Relaxed crystal structures

BaPtAs (P213), relaxed in r2SCAN:
{"group": "P2_13", "cell": {"a": 6.762}, "sites": [["Ba", "4a", 0.1127, 0.1127, 0.1127], ["Pt", "4a", 0.403, 0.403, 0.403], ["As", "4a", 0.8293, 0.8293, 0.8293]]}

LiPtAs (P213), relaxed in r2SCAN:
{"group": "P2_13", "cell": {"a": 6.062}, "sites": [["Li", "4a", 0.1922, 0.1922, 0.1922], ["Pt", "4a", 0.4438, 0.4438, 0.4438], ["As", "4a", 0.7751, 0.7751, 0.7751]]}

MgPtAs (F-43m), relaxed in r2SCAN:
{"group": "F-43m", "cell": {"a": 6.06}, "sites": [["Mg", "4a", 0, 0, 0], ["Pt", "4c", 0.25, 0.25, 0.25], ["As", "4b", 0.5, 0.5, 0.5]]}

PtGeAs (P213), relaxed in r2SCAN:
{"group": "P2_13", "cell": {"a": 6.04}, "sites": [["Pt", "4a", 0.0012, 0.0012, 0.0012], ["Ge", "4a", 0.3827, 0.3827, 0.3827], ["As", "4a", 0.6171, 0.6171, 0.6171]]}

ScRhAs (F-43m), relaxed in r2SCAN:
{"group": "F-43m", "cell": {"a": 6.036}, "sites": [["Sc", "4a", 0, 0, 0], ["Rh", "4c", 0.25, 0.25, 0.25], ["As", "4b", 0.5, 0.5, 0.5]]}

RuAsSe (P213), relaxed in r2SCAN:
{"group": "P2_13", "cell": {"a": 5.995}, "sites": [["Ru", "4a", -0.0042, -0.0042, -0.0042], ["As", "4a", 0.3798, 0.3798, 0.3798], ["Se", "4a", 0.6187, 0.6187, 0.6187]]}
